Relaxed surfaces of CsITe7Zr12Si12Se5 (Amm2)

Miller indices refer to the conventional cell with roughly a = 5.1 Å, b = 5.1 Å, c = 127.6 Å. A slab's termination, or an adsorbate's site, needn't be the most stable one. Unless it was free, the lattice is the bulk crystal's, which may come from another functional.

A (017) slab (6 Cs, 6 I, 30 Se, 72 Si, 42 Te and 72 Zr atoms), relaxed in r2SCAN+rVV10 with the first 115 atoms held:
228
Lattice="5.1686 0 0 0 65.9319 0 0 0 32.8903" pbc="T T F"
Zr 2.584 57.734 12.367
Zr 2.584 26.587 13.192
Zr 0 36.115 13.161
I 2.584 7.469 13.272
Zr 2.584 44.873 13.349
Zr 2.584 63.966 13.277
Zr 0 16.284 13.444
Se 2.584 35.136 13.44
Zr 0 53.618 13.542
Te 0 25.274 13.567
Se 0 43.913 13.623
Te 0 62.652 13.652
Te 2.584 14.943 13.827
Si 1.292 28.992 13.85
Si 3.877 28.992 13.85
Si 1.292 38.533 13.815
Si 3.876 38.533 13.815
Se 2.584 52.665 13.814
Si 1.292 0.444 13.933
Si 3.877 0.444 13.933
Si 1.292 47.292 14.003
Si 3.876 47.292 14.003
Si 1.293 18.69 14.102
Si 3.876 18.69 14.102
Te 0 32.694 14.137
Te 0 4.19 14.208
Se 2.584 41.915 14.194
Si 1.292 56.047 14.193
Si 3.876 56.047 14.193
Te 2.584 22.412 14.384
Se 0 50.67 14.383
Zr 2.584 31.394 14.508
Zr 0 40.954 14.468
Te 2.584 59.768 14.475
Zr 2.584 2.849 14.591
Zr 2.584 49.71 14.657
I 0 11.665 14.763
Zr 0 21.1 14.758
Zr 0 58.444 14.853
Zr 2.584 36.824 15.647
Zr 0 27.296 15.678
Cs 0 8.016 15.804
Zr 0 45.583 15.835
Zr 0 64.675 15.762
Zr 2.584 16.993 15.93
Se 0 35.846 15.926
Zr 2.584 54.327 16.028
Te 2.584 25.983 16.052
Se 2.584 44.623 16.109
Te 2.584 63.362 16.137
Te 0 15.653 16.313
Si 1.292 29.702 16.335
Si 3.877 29.702 16.335
Si 1.292 39.242 16.3
Si 3.876 39.242 16.3
Se 0 53.374 16.3
Si 1.292 1.153 16.418
Si 3.877 1.153 16.418
Si 1.292 48.001 16.489
Si 3.876 48.001 16.489
Si 1.293 19.399 16.588
Si 3.876 19.399 16.588
Te 2.584 33.403 16.623
Te 2.584 4.898 16.694
Se 0 42.625 16.679
Si 1.292 56.756 16.678
Si 3.876 56.756 16.678
Te 0 23.121 16.869
Se 2.584 51.38 16.869
Zr 0 32.104 16.994
Zr 2.584 41.663 16.954
Te 0 60.477 16.96
Zr 0 3.558 17.076
Zr 0 50.419 17.143
Cs 2.584 12.536 17.202
Zr 2.584 21.809 17.244
Zr 2.584 59.153 17.338
Zr 0 37.533 18.132
I 2.584 8.888 18.243
Zr 2.584 28.006 18.163
Zr 2.584 65.385 18.248
Zr 2.584 46.292 18.321
Zr 0 17.703 18.416
Se 2.584 36.555 18.411
Te 0 26.693 18.538
Zr 0 55.036 18.513
Se 0 45.332 18.595
Te 0 64.071 18.623
Te 2.584 16.362 18.798
Si 1.292 30.411 18.821
Si 3.877 30.411 18.821
Si 1.292 39.952 18.786
Si 3.876 39.952 18.786
Se 2.584 54.083 18.785
Si 1.292 1.863 18.904
Si 3.877 1.863 18.904
Si 1.292 48.71 18.974
Si 3.876 48.71 18.974
Si 1.293 20.108 19.073
Si 3.876 20.108 19.073
Te 0 34.113 19.108
Te 0 5.609 19.179
Se 2.584 43.334 19.165
Si 1.292 57.465 19.164
Si 3.876 57.465 19.164
Te 2.584 23.83 19.355
Zr 0 42.373 19.439
Se 0 52.089 19.354
Te 2.584 61.186 19.446
Zr 2.584 32.813 19.479
Zr 2.584 4.268 19.562
Zr 2.584 51.129 19.628
I 0 13.083 19.734
Zr 0 22.519 19.729
Zr 0 59.862 19.824
Te 0 61.718 7.974
Se 2.584 34.126 8.208
Se 0 42.638 8.43
Zr 0 34.803 8.541
Zr 2.584 62.689 8.53
Se 2.584 51.299 8.626
Zr 2.584 43.466 8.696
Te 0 31.22 8.871
Si 1.292 37.219 8.94
Si 3.877 37.219 8.94
Zr 0 52.125 8.889
Te 0 2.614 9.081
Si 1.286 27.649 9.078
Si 3.883 27.649 9.078
Se 2.584 40.53 9.107
Si 1.291 45.889 9.114
Si 3.878 45.889 9.114
Si 1.293 65.014 9.09
Si 3.875 65.014 9.09
Se 0 49.218 9.288
Si 1.284 54.543 9.33
Si 3.885 54.543 9.33
Te 2.584 58.092 9.313
Zr 2.584 29.995 9.529
I 0 10.048 9.56
Zr 0 39.649 9.561
Zr 2.584 1.427 9.652
Zr 2.584 48.346 9.739
Zr 0 56.944 9.895
Cs 0 6.635 10.682
Te 0 14.759 10.658
Zr 0 25.924 10.736
Zr 2.584 35.445 10.739
Te 2.584 24.67 10.794
Zr 0 63.252 10.773
Zr 0 44.138 10.917
Se 0 34.388 11.058
Zr 2.584 52.831 11.115
Zr 2.584 15.761 11.174
Se 2.584 43.151 11.244
Te 2.584 61.819 11.162
Si 1.28 37.867 11.335
Si 3.889 37.867 11.335
Si 1.297 28.328 11.399
Si 3.872 28.328 11.399
Se 0 51.853 11.445
Si 1.302 46.584 11.503
Si 3.867 46.584 11.503
Si 1.31 65.67 11.471
Si 3.858 65.67 11.471
Te 2.584 32.023 11.593
Te 2.584 3.492 11.698
Si 1.278 18.067 11.725
Si 3.89 18.067 11.725
Te 0 21.556 11.736
Se 0 41.245 11.703
Si 1.279 55.303 11.708
Si 3.89 55.303 11.708
Se 2.584 49.957 11.885
Te 0 59.022 11.932
Cs 2.584 11.112 11.97
Zr 0 30.729 11.958
Zr 2.584 40.291 11.971
Zr 0 2.161 12.069
Zr 0 49.017 12.15
Zr 2.584 20.42 12.313
Zr 2.584 38.221 20.509
Zr 0 0.136 20.696
Zr 0 28.719 20.655
Zr 0 46.925 20.742
Zr 2.584 18.386 20.933
Se 0 37.322 20.885
Zr 2.584 55.631 20.934
Cs 0 9.441 21.038
Te 2.584 27.374 21.131
Si 1.296 40.623 21.208
Si 3.872 40.623 21.208
Se 2.584 46.034 21.192
Si 1.304 2.49 21.284
Si 3.864 2.49 21.284
Te 0 17.05 21.303
Si 1.286 31.115 21.252
Si 3.883 31.115 21.252
Te 2.584 64.919 21.275
Si 1.289 49.358 21.395
Si 3.88 49.358 21.395
Se 0 54.749 21.385
Si 1.272 20.806 21.534
Si 3.897 20.806 21.534
Si 1.275 58.034 21.561
Si 3.894 58.034 21.561
Zr 2.584 43.04 21.684
Zr 0 4.796 21.833
Zr 0 33.426 21.797
Te 0 24.652 21.881
Se 0 43.881 21.919
Zr 0 51.775 21.876
Te 2.584 34.566 22.146
Se 2.584 52.618 22.115
Zr 2.584 60.349 22.098
Zr 2.584 23.209 22.242
Te 2.584 5.8 22.346
Cs 2.584 13.916 22.323
Te 0 61.341 22.629
Zr 2.584 29.476 22.947
Zr 0 19.107 23.347
I 2.584 10.504 23.45
Te 2.584 17.928 23.924
Si 1.293 21.446 23.919
Si 3.876 21.446 23.919
Te 0 28.843 23.898
Zr 0 23.756 24.504
Te 2.584 24.731 25.06

A (011) slab (6 Cs, 6 I, 30 Se, 72 Si, 42 Te and 72 Zr atoms), relaxed in r2SCAN+rVV10 with the first 99 atoms held:
228
Lattice="5.1686 0 0 0 63.4533 0 0 0 31.7015" pbc="T T F"
I 2.584 61.948 12.577
Si 1.292 28.246 12.658
Si 3.876 28.246 12.658
Te 0 58.541 12.716
Zr 2.584 57.148 12.773
Zr 0 52.882 12.947
Si 1.292 19.069 13.032
Si 3.877 19.069 13.032
Te 2.584 51.517 13.003
Te 0 48.52 13.125
Zr 2.584 47.144 13.181
Si 1.293 9.101 13.439
Si 3.876 9.101 13.439
Se 2.584 41.876 13.396
Zr 0 42.866 13.355
Zr 2.584 38.806 13.521
Se 0 39.804 13.48
Se 2.584 33.52 13.736
Zr 0 34.518 13.696
Se 0 31.444 13.821
Zr 2.584 30.445 13.862
Zr 0 26.154 14.037
Se 2.584 25.137 14.078
Zr 2.584 21.249 14.237
Te 0 22.599 14.182
Si 1.292 55.07 14.151
Si 3.877 55.07 14.151
Zr 0 16.991 14.41
Te 2.584 15.627 14.466
Zr 2.584 11.29 14.643
Te 0 12.652 14.587
Si 1.292 45.074 14.559
Si 3.876 45.074 14.559
Zr 0 7.023 14.817
Te 2.584 5.629 14.873
Si 1.292 36.715 14.9
Si 3.876 36.715 14.9
I 0 2.223 15.012
Si 1.292 28.351 15.241
Si 3.876 28.351 15.241
Cs 0 61.885 15.167
Te 2.584 58.646 15.299
Zr 0 57.253 15.356
Zr 2.584 52.987 15.53
Si 1.292 19.174 15.615
Si 3.877 19.174 15.615
Te 0 51.622 15.585
Te 2.584 48.625 15.707
Zr 0 47.249 15.764
Zr 2.584 42.972 15.938
Si 1.293 9.206 16.021
Si 3.876 9.206 16.021
Se 0 41.982 15.978
Zr 0 38.911 16.103
Se 2.584 39.909 16.063
Se 0 33.625 16.319
Zr 2.584 34.623 16.278
Zr 0 30.55 16.444
Se 2.584 31.549 16.404
Zr 2.584 26.259 16.619
Se 0 25.242 16.661
Si 1.292 55.175 16.734
Si 3.877 55.175 16.734
Zr 0 21.354 16.819
Te 2.584 22.705 16.764
Te 0 15.732 17.048
Zr 2.584 17.096 16.993
Si 1.292 45.18 17.141
Si 3.876 45.18 17.141
Zr 0 11.395 17.225
Te 2.584 12.758 17.17
Zr 2.584 7.128 17.399
Te 0 5.735 17.456
Si 1.292 36.82 17.482
Si 3.876 36.82 17.482
Cs 2.584 2.496 17.588
I 2.584 62.159 17.743
Si 1.292 28.456 17.823
Si 3.876 28.456 17.823
Zr 2.584 57.358 17.938
Te 0 58.752 17.882
Zr 0 53.092 18.112
Si 1.292 19.28 18.197
Si 3.877 19.28 18.197
Te 2.584 51.727 18.168
Zr 2.584 47.354 18.346
Te 0 48.73 18.29
Zr 0 43.077 18.521
Si 1.293 9.312 18.604
Si 3.876 9.312 18.604
Se 0 40.015 18.645
Se 2.584 42.087 18.561
Zr 2.584 39.017 18.686
Se 2.584 33.731 18.902
Zr 0 34.728 18.861
Zr 2.584 30.656 19.027
Se 0 31.655 18.986
Se 2.584 25.348 19.243
Zr 0 26.364 19.202
Te 2.584 6.639 8.142
Se 0 39.446 8.134
Se 2.584 41.755 8.057
Si 1.227 8.952 8.42
Si 3.942 8.952 8.42
Se 2.584 33.421 8.376
Se 0 31.139 8.479
Zr 0 42.544 8.492
Te 0 21.963 8.551
Zr 2.584 38.698 8.604
Te 2.584 16 8.7
Se 2.584 25.291 8.727
I 0 3.944 8.804
Zr 0 34.222 8.79
Zr 2.584 30.379 8.964
Te 0 12.241 9.12
Zr 2.584 20.975 9.243
Zr 0 26.022 9.157
Si 1.321 54.798 9.197
Si 3.848 54.798 9.197
Zr 0 16.886 9.42
Zr 2.584 11.003 9.488
Si 1.285 44.784 9.463
Si 3.883 44.784 9.463
Zr 0 6.817 9.694
Si 1.293 36.498 9.687
Si 3.876 36.498 9.687
Te 0 52.151 9.651
Te 2.584 58.168 9.833
Si 1.295 28.211 10.083
Si 3.873 28.211 10.083
Cs 0 61.216 10.09
Zr 0 56.873 10.231
Te 2.584 48.27 10.306
Si 1.293 18.981 10.511
Si 3.875 18.981 10.511
Zr 2.584 52.84 10.507
Zr 0 46.98 10.623
Zr 2.584 42.706 10.817
Si 1.304 8.961 10.898
Si 3.865 8.961 10.898
Se 2.584 39.727 10.936
Se 0 41.655 10.888
Zr 0 38.702 10.956
Zr 2.584 34.408 11.129
Se 0 33.373 11.198
Zr 0 30.377 11.322
Se 2.584 31.418 11.29
Te 2.584 22.568 11.523
Se 0 24.979 11.497
Zr 2.584 26.076 11.481
Zr 0 21.169 11.65
Si 1.299 54.957 11.668
Si 3.869 54.957 11.668
Te 0 15.454 11.802
Zr 2.584 16.884 11.821
Te 2.584 12.563 11.942
Zr 0 11.177 11.994
Si 1.28 44.947 11.969
Si 3.889 44.947 11.969
Te 0 5.492 12.229
Cs 2.584 2.415 12.295
Zr 2.584 6.95 12.289
Si 1.294 36.605 12.3
Si 3.875 36.605 12.3
Si 1.29 55.28 19.296
Si 3.879 55.28 19.296
Zr 2.584 21.534 19.44
Te 0 22.859 19.399
Zr 0 17.23 19.614
Te 2.584 15.779 19.744
Si 1.306 45.262 19.715
Si 3.863 45.262 19.715
Zr 2.584 11.511 19.809
Te 0 12.929 19.839
Zr 0 7.231 19.984
Si 1.291 36.921 20.041
Si 3.877 36.921 20.041
Te 2.584 5.778 20.128
I 0 2.534 20.396
Si 1.293 28.579 20.364
Si 3.875 28.579 20.364
Zr 0 57.467 20.503
Te 2.584 58.945 20.522
Cs 0 62.123 20.591
Si 1.289 19.44 20.691
Si 3.88 19.44 20.691
Zr 2.584 53.199 20.691
Te 0 51.78 20.847
Zr 2.584 43.066 21.007
Zr 0 47.406 20.951
Te 2.584 48.889 20.958
Si 1.293 9.418 21.11
Si 3.876 9.418 21.11
Zr 0 39.17 21.178
Se 0 42.141 21.25
Se 2.584 40.135 21.349
Zr 2.584 34.759 21.36
Zr 0 30.826 21.518
Se 0 33.799 21.602
Zr 2.584 26.469 21.666
Se 2.584 31.803 21.689
Se 0 25.541 21.848
Si 1.3 55.392 21.803
Si 3.868 55.392 21.803
Zr 2.584 17.458 22.046
Zr 0 21.528 21.99
Zr 0 11.501 22.222
Si 1.27 45.247 22.178
Si 3.899 45.247 22.178
Te 2.584 22.794 22.281
Zr 2.584 7.434 22.366
Si 1.292 37.009 22.446
Si 3.877 37.009 22.446
Si 1.303 28.676 22.776
Si 3.865 28.676 22.776
Te 2.584 12.459 22.899
Te 0 16.805 22.931
Zr 2.584 57.497 22.904
Cs 2.584 2.537 23.024
Zr 0 53.414 23.096
Te 0 6.581 23.189
Si 1.328 19.532 23.162
Si 3.841 19.532 23.162
I 2.584 62.354 23.239
Zr 2.584 47.356 23.275
Te 0 58.323 23.649
Te 2.584 52.554 23.865
Te 0 48.155 24.062

A (104) slab (6 Cs, 6 I, 30 Se, 72 Si, 42 Te and 72 Zr atoms), relaxed in r2SCAN+rVV10 with the first 98 atoms held:
228
Lattice="5.1696 0 0 2.5848 64.2378 0 0 0 31.682" pbc="T T F"
Si 1.293 7.189 12.61
Si 3.877 7.189 12.61
Zr 2.585 15.175 12.602
Se 2.585 31.099 12.58
Zr 5.17 32.085 12.741
Cs 5.17 0.301 12.796
Si 1.292 25.737 13.015
Si 3.877 25.737 13.015
Te 5.17 50.077 13.056
Te 2.585 3.501 13.317
Zr 5.17 19.4 13.291
Si 3.877 43.478 13.29
Si 6.462 43.478 13.29
Zr 2.585 51.423 13.276
Zr 2.585 36.324 13.432
Zr 5.17 4.877 13.542
Se 2.585 20.378 13.451
Se 5.17 37.329 13.596
Se 5.17 22.425 13.784
Zr 2.585 23.411 13.945
Te 2.585 39.835 14.005
Zr 5.17 55.638 13.963
Zr 2.585 9.091 14.229
Si 1.292 17.063 14.219
Si 3.877 17.063 14.219
Zr 5.17 41.169 14.222
Te 2.585 57.014 14.187
Te 5.17 10.439 14.449
Si 3.877 33.998 14.362
Si 6.462 33.998 14.362
Zr 5.17 27.647 14.636
Cs 5.17 60.213 14.709
Se 2.585 28.632 14.796
Te 2.585 13.4 14.931
Zr 2.585 45.375 14.908
Si 3.877 53.325 14.894
Si 6.462 53.325 14.894
Se 5.17 30.683 15.131
Te 5.17 46.723 15.128
Si 1.293 6.774 15.16
Si 3.877 6.774 15.16
Zr 5.17 14.759 15.153
Zr 2.585 31.67 15.292
I 5.17 63.957 15.319
Si 1.292 25.321 15.566
Si 3.877 25.321 15.566
Te 2.585 49.661 15.607
Zr 2.585 18.984 15.842
Si 3.877 43.063 15.84
Si 6.462 43.063 15.84
Zr 5.17 51.007 15.826
Te 5.17 3.086 15.868
Se 5.17 19.962 16.001
Zr 5.17 35.908 15.983
Zr 2.585 4.461 16.092
Se 2.585 36.913 16.147
Se 2.585 22.009 16.335
Zr 5.17 22.995 16.496
Zr 2.585 55.222 16.513
Te 5.17 39.419 16.555
Te 5.17 56.597 16.738
Zr 5.17 8.675 16.779
Si 1.292 16.647 16.77
Si 3.877 16.647 16.77
Zr 2.585 40.753 16.773
Si 3.877 33.582 16.913
Si 6.462 33.582 16.913
Te 2.585 10.023 16.999
Zr 2.585 27.231 17.186
Se 5.17 28.216 17.347
I 2.585 59.963 17.286
Si 3.877 52.909 17.446
Si 6.462 52.909 17.446
Te 5.17 12.984 17.482
Zr 5.17 44.959 17.459
Si 1.293 6.358 17.711
Si 3.877 6.358 17.711
Zr 2.585 14.343 17.704
Se 2.585 30.267 17.681
Te 2.585 46.307 17.678
Zr 5.17 31.254 17.842
Cs 2.585 63.708 17.897
Si 1.292 24.905 18.116
Si 3.877 24.905 18.116
Te 5.17 49.245 18.157
Te 2.585 2.669 18.419
Zr 5.17 18.568 18.392
Si 3.877 42.647 18.391
Si 6.462 42.647 18.391
Zr 2.585 50.591 18.377
Zr 2.585 35.493 18.533
Zr 5.17 4.045 18.643
Se 2.585 19.546 18.552
Se 5.17 36.497 18.697
Se 5.17 21.593 18.886
Zr 2.585 22.579 19.046
Te 2.585 39.004 19.106
Zr 5.17 54.806 19.064
Te 2.585 5.131 7.734
Se 2.585 21.172 8.169
Se 5.17 37.711 8.267
Te 2.585 57.243 8.408
Zr 5.17 20.336 8.5
Se 5.17 23.445 8.531
Te 2.585 41.165 8.485
Zr 5.17 5.763 8.659
Te 5.17 10.808 8.722
Zr 2.585 36.99 8.663
Zr 2.585 24.129 9.086
Zr 5.17 56.327 9.121
Si 1.287 18 9.19
Si 3.883 18 9.19
Zr 2.585 9.816 9.301
Zr 5.17 42.051 9.293
Si 3.887 34.708 9.36
Si 6.452 34.708 9.36
Te 5.17 47.058 9.374
Cs 5.17 61.383 9.43
Se 2.585 29.363 9.488
Te 2.585 14.476 9.611
Zr 5.17 28.553 9.817
Se 5.17 31.476 9.903
Si 3.867 54.095 9.923
Si 6.472 54.095 9.923
I 2.585 0.773 10.042
Zr 2.585 46.091 9.974
Si 1.293 7.602 10.147
Si 3.877 7.602 10.147
Zr 5.17 15.679 10.053
Zr 2.585 32.392 10.266
Te 2.585 50.637 10.318
Si 1.297 26.169 10.443
Si 3.872 26.169 10.443
Te 5.17 3.856 10.671
Zr 2.585 19.883 10.792
Si 3.876 43.873 10.797
Si 6.463 43.873 10.797
Zr 5.17 51.83 10.775
Zr 5.17 36.694 10.934
Zr 2.585 5.283 10.991
Se 5.17 20.913 10.991
Se 2.585 37.806 11.088
Se 2.585 22.812 11.272
Zr 5.17 23.826 11.421
Te 5.17 40.201 11.365
Zr 2.585 56.045 11.401
Te 5.17 57.562 11.602
Zr 5.17 9.524 11.684
Si 1.283 17.515 11.66
Si 3.887 17.515 11.66
Zr 2.585 41.563 11.662
Te 2.585 10.944 11.84
Si 3.864 34.381 11.819
Si 6.475 34.381 11.819
I 2.585 60.811 11.956
Zr 2.585 28.089 12.114
Te 5.17 13.84 12.314
Se 5.17 29.094 12.322
Zr 5.17 45.799 12.352
Si 3.9 53.741 12.366
Si 6.439 53.741 12.366
Te 2.585 47.216 12.515
Si 1.307 16.258 19.316
Si 3.863 16.258 19.316
Zr 5.17 40.275 19.347
Te 2.585 56.178 19.289
Zr 2.585 8.263 19.358
Si 3.885 33.146 19.461
Si 6.454 33.146 19.461
Te 5.17 9.68 19.654
Zr 5.17 26.865 19.748
Se 2.585 27.84 19.893
Zr 2.585 44.515 20.044
Si 3.858 52.492 19.972
Si 6.481 52.492 19.972
Cs 5.17 59.255 20.011
Te 2.585 12.517 20.113
Se 5.17 29.769 20.127
Si 1.297 5.956 20.161
Si 3.873 5.956 20.161
Zr 5.17 13.979 20.282
Zr 2.585 30.79 20.343
Te 5.17 45.928 20.347
Si 1.297 24.523 20.642
Si 3.872 24.523 20.642
I 5.17 63.123 20.702
Si 3.874 42.196 20.848
Si 6.465 42.196 20.848
Te 2.585 48.726 20.763
Zr 2.585 18.285 20.863
Zr 5.17 35.069 20.968
Zr 5.17 50.195 20.953
Zr 2.585 3.754 21.168
Se 5.17 19.18 21.215
Se 2.585 35.992 21.244
Te 5.17 2.498 21.291
Zr 5.17 22.154 21.5
Se 2.585 21.165 21.556
Zr 2.585 54.41 21.574
Zr 5.17 7.75 21.746
Si 1.272 15.977 21.766
Si 3.897 15.977 21.766
Si 3.875 32.734 21.917
Si 6.464 32.734 21.917
Zr 2.585 39.963 21.866
Te 5.17 38.68 22.002
Te 5.17 55.572 21.963
Zr 2.585 26.508 22.213
Zr 5.17 43.993 22.434
Si 3.882 52.147 22.421
Si 6.458 52.147 22.421
Si 1.256 5.558 22.606
Si 3.914 5.558 22.606
Zr 2.585 13.753 22.597
Se 5.17 27.445 22.559
Zr 5.17 30.378 22.627
Te 2.585 8.314 22.681
I 2.585 58.772 22.706
Si 1.295 24.148 23.023
Si 3.875 24.148 23.023
Se 2.585 29.58 22.987
Cs 2.585 62.352 23.151
Te 5.17 12.828 23.262
Si 3.913 41.796 23.285
Si 6.426 41.796 23.285
Zr 2.585 49.923 23.265
Te 2.585 44.518 23.4
Te 5.17 48.972 23.905

A (019) slab (6 Cs, 6 I, 30 Se, 72 Si, 42 Te and 72 Zr atoms), relaxed in r2SCAN+rVV10 with the first 125 atoms held:
228
Lattice="5.1686 0 0 0 67.5338 0 0 0 33.0689" pbc="T T F"
Zr 0 64.874 12.503
Zr 2.584 49.675 12.573
Zr 2.584 26.692 12.746
Zr 0 11.545 12.797
Se 0 48.744 12.914
Zr 0 40.94 13.025
Si 1.292 52.145 13.043
Si 3.876 52.145 13.043
Te 0 55.877 13.051
I 2.584 2.741 13.274
Te 2.584 10.236 13.278
Si 1.293 13.992 13.276
Si 3.876 13.992 13.276
Te 2.584 17.725 13.283
Se 2.584 40.003 13.369
Zr 2.584 32.191 13.482
Si 1.292 43.4 13.499
Si 3.876 43.4 13.499
Zr 2.584 54.584 13.525
Se 2.584 46.797 13.629
Zr 0 16.444 13.753
Se 0 31.236 13.832
Si 1.292 34.651 13.956
Si 3.876 34.651 13.956
Zr 0 45.86 13.973
Zr 2.584 60.866 13.973
Se 0 38.052 14.084
Zr 0 22.691 14.214
Zr 2.584 37.114 14.429
Te 0 59.583 14.444
Te 0 67.074 14.449
I 0 7.035 14.452
Si 1.292 63.317 14.451
Si 3.877 63.317 14.451
Te 2.584 21.41 14.684
Si 1.292 25.139 14.693
Si 3.877 25.139 14.693
Te 2.584 28.852 14.707
Zr 2.584 65.764 14.929
Zr 0 50.565 15
Zr 2.584 12.435 15.224
Zr 0 27.583 15.172
Se 2.584 49.635 15.341
Zr 2.584 41.83 15.451
Si 1.292 53.035 15.47
Si 3.876 53.035 15.47
Te 2.584 56.767 15.477
Te 0 11.127 15.704
Si 1.293 14.883 15.703
Si 3.876 14.883 15.703
Te 0 18.615 15.71
Cs 0 3.473 15.759
Se 0 40.893 15.795
Zr 0 33.082 15.908
Si 1.292 44.29 15.925
Si 3.876 44.29 15.925
Zr 0 55.474 15.952
Se 0 47.688 16.055
Zr 2.584 17.335 16.179
Se 2.584 32.126 16.259
Si 1.292 35.542 16.382
Si 3.876 35.542 16.382
Zr 2.584 46.75 16.399
Zr 0 61.756 16.4
Se 2.584 38.943 16.511
Zr 2.584 23.582 16.641
Cs 2.584 8.083 16.821
Te 2.584 0.429 16.876
Zr 0 38.004 16.855
Te 2.584 60.474 16.871
Si 1.292 64.208 16.877
Si 3.877 64.208 16.877
Te 0 22.3 17.111
Si 1.292 26.029 17.119
Si 3.877 26.029 17.119
Te 0 29.742 17.134
Zr 2.584 51.455 17.426
Zr 0 66.655 17.356
Zr 2.584 28.473 17.599
Zr 0 13.326 17.65
Se 0 50.525 17.768
Zr 0 42.721 17.878
Si 1.292 53.926 17.896
Si 3.876 53.926 17.896
Te 0 57.657 17.904
I 2.584 4.522 18.128
Te 2.584 12.016 18.131
Si 1.293 15.773 18.129
Si 3.876 15.773 18.129
Te 2.584 19.506 18.136
Se 2.584 41.784 18.222
Zr 2.584 33.972 18.335
Si 1.292 45.181 18.352
Si 3.876 45.181 18.352
Zr 2.584 56.365 18.378
Se 2.584 48.578 18.482
Zr 0 18.225 18.606
Se 0 33.017 18.685
Si 1.292 36.432 18.809
Si 3.876 36.432 18.809
Zr 0 47.641 18.826
Zr 2.584 62.646 18.827
Se 0 39.833 18.938
Zr 0 24.472 19.067
Te 0 1.32 19.302
I 0 8.816 19.305
Zr 2.584 38.894 19.282
Te 0 61.364 19.297
Si 1.292 65.098 19.304
Si 3.877 65.098 19.304
Te 2.584 23.191 19.537
Si 1.292 26.92 19.546
Si 3.877 26.92 19.546
Te 2.584 30.632 19.56
Zr 2.584 0.011 19.783
Zr 0 52.346 19.853
Zr 0 29.364 20.026
Zr 2.584 14.216 20.077
Se 2.584 51.416 20.194
Zr 2.584 43.611 20.305
Si 1.292 54.816 20.323
Si 3.876 54.816 20.323
Te 0 12.908 20.557
Si 1.293 16.664 20.556
Si 3.876 16.664 20.556
Te 0 53.808 8.006
Si 1.304 50.311 8.426
Si 3.864 50.311 8.426
Zr 2.584 52.712 8.699
Te 0 58.219 8.861
Zr 2.584 59.243 9.327
I 0 5.028 9.385
Te 0 65.122 9.472
Si 1.293 61.602 9.717
Si 3.876 61.602 9.717
Te 0 9.8 10.14
Zr 2.584 63.982 10.116
Zr 0 48.692 10.265
Se 2.584 47.74 10.398
Zr 2.584 10.844 10.57
Te 2.584 54.981 10.565
Te 0 16.667 10.72
Se 0 39.261 10.659
Si 1.294 51.237 10.658
Si 3.874 51.237 10.658
Cs 0 1.706 10.757
Zr 2.584 40.117 10.831
Si 1.282 13.185 10.949
Si 3.886 13.185 10.949
Se 2.584 30.743 11.036
Zr 0 53.696 11.032
Si 1.291 42.564 11.135
Si 3.877 42.564 11.135
Se 0 45.859 11.087
Zr 0 31.457 11.308
Zr 2.584 15.57 11.366
Se 2.584 37.182 11.543
Zr 0 59.969 11.527
Te 0 20.925 11.559
Si 1.292 33.877 11.589
Si 3.876 33.877 11.589
Zr 2.584 45.043 11.61
Cs 2.584 6.273 11.707
Zr 2.584 21.967 11.971
Te 0 27.841 12.043
Te 2.584 58.591 12.023
Si 1.311 62.425 12.049
Si 3.857 62.425 12.049
Te 2.584 66.181 12.006
Zr 0 36.327 12.06
Si 1.283 24.316 12.36
Si 3.885 24.316 12.36
Te 0 20.489 20.567
Zr 0 57.15 20.639
Se 0 42.676 20.657
Zr 0 34.844 20.783
Si 1.283 46.073 20.794
Si 3.885 46.073 20.794
Se 0 49.532 20.819
Cs 0 5.282 20.874
Te 2.584 58.232 20.995
Zr 2.584 19.117 21.061
Se 2.584 33.896 21.138
Si 1.301 37.344 21.23
Si 3.867 37.344 21.23
Se 2.584 40.802 21.239
Zr 2.584 48.544 21.204
Zr 0 63.521 21.213
Zr 2.584 25.368 21.559
Zr 0 39.835 21.644
Si 1.302 65.905 21.63
Si 3.866 65.905 21.63
Cs 2.584 9.848 21.82
Te 0 31.647 21.941
Te 2.584 62.422 21.863
Zr 0 0.712 22.009
Te 0 24.094 22.033
Si 1.281 27.844 21.963
Si 3.887 27.844 21.963
Zr 2.584 53.112 22.084
Te 2.584 1.755 22.441
Zr 0 15.097 22.466
Zr 2.584 30.328 22.452
Zr 0 44.439 22.678
Se 0 52.508 22.759
Si 1.291 17.484 22.884
Si 3.878 17.484 22.884
Te 2.584 13.955 23.109
Zr 2.584 35.755 23.083
Si 1.294 46.94 23.14
Si 3.875 46.94 23.14
I 2.584 6.528 23.197
Se 2.584 43.59 23.185
Zr 0 19.843 23.266
Zr 0 49.369 23.369
Se 2.584 50.244 23.548
Se 0 34.904 23.557
Si 1.292 38.23 23.561
Si 3.877 38.23 23.561
Te 2.584 20.867 23.729
Zr 2.584 40.678 23.801
Zr 0 26.326 23.903
Se 0 41.521 24.012
Si 1.285 28.73 24.289
Si 3.883 28.73 24.289
Te 2.584 25.247 24.579
Zr 0 31.097 24.661
Te 2.584 32.23 24.982
